Cs2Li2MgZnS4 (C222)

This crystal was modelled from CsLiMgS2 (I-4m2; itself a constructed crystal) by replacing 50% of the Mg by Zn in an ordered pattern.

The geometry is from HSE06 (our DFT code, 420 eV cutoff) under symmetry constraints. Single-point runs followed with r2SCAN+D4 (VASP). Values from r2SCAN (our DFT code) and the machine-learned potential PET-OMAD-S follow a separate relaxation.

Computing times, on virtual CPUs of a shared AMD EPYC server
Method | k-points | One run
HSE06 (our DFT code) | 5×4×5 | 2.4 min on 2 CPUs
r2SCAN (our DFT code) | 5×4×5 | 83 s on 1 CPU
r2SCAN+D4 (VASP) | 5×4×5 | not given
TASK (VASP) | 5×4×5 | not given
PBE0 (our DFT code) | 3×3×3 | 76 s on 1 CPU
PET-OMAD-S | n/a | under 1 s on 1 CPU
One run is the wall time to compute the 10-atom cell from scratch, at fixed geometry with those k-points, plus any analysis of its bands, orbitals and charges, which differs between methods. Semilocal runs correct the energies, forces and stresses of PBE0 (our DFT code) for a coarse k-mesh, and a single run's time leaves them out.

The formation energy's elemental references include the S8 molecule.

{"space_group": "C222 (No. 21)", "abc_angstrom": [5.839, 14.189, 5.84], "angles": [90, 90, 90], "sites": [["Li", "2a", 0, 0, 0], ["Li", "2c", 0, 0.5, 0.5], ["Zn", "2b", 0, 0.5, 0], ["Mg", "2d", 0, 0, 0.5], ["S", "8l", 0.2546, 0.0909, 0.2454], ["Cs", "4k", 0.25, 0.75, 0.2468]]}

Property | Method and value
Band gap (eV) | HSE06 gives 4.07, r2SCAN gives 3.62, r2SCAN+D4 gives 3.58
Formation energy (eV/atom) | HSE06 gives −1.388, r2SCAN gives −1.484, PET-OMAD-S gives −1.295
Volume per atom (Å³) | HSE06 gives 24.19, r2SCAN gives 24.03, PET-OMAD-S gives 23.07
Bulk modulus (GPa) | PET-OMAD-S gives 26
Harmonic-mean electron mass (m_e) | r2SCAN+D4 gives 0.312
Shear modulus (GPa) | PET-OMAD-S gives 20
Debye temperature from elasticity (K) | PET-OMAD-S gives 274

TASK in the program VASP disagrees on the harmonic-mean electron mass, giving 0.446 m_e.

At 0 K, HSE06 finds no imaginary vibration at the zone centre.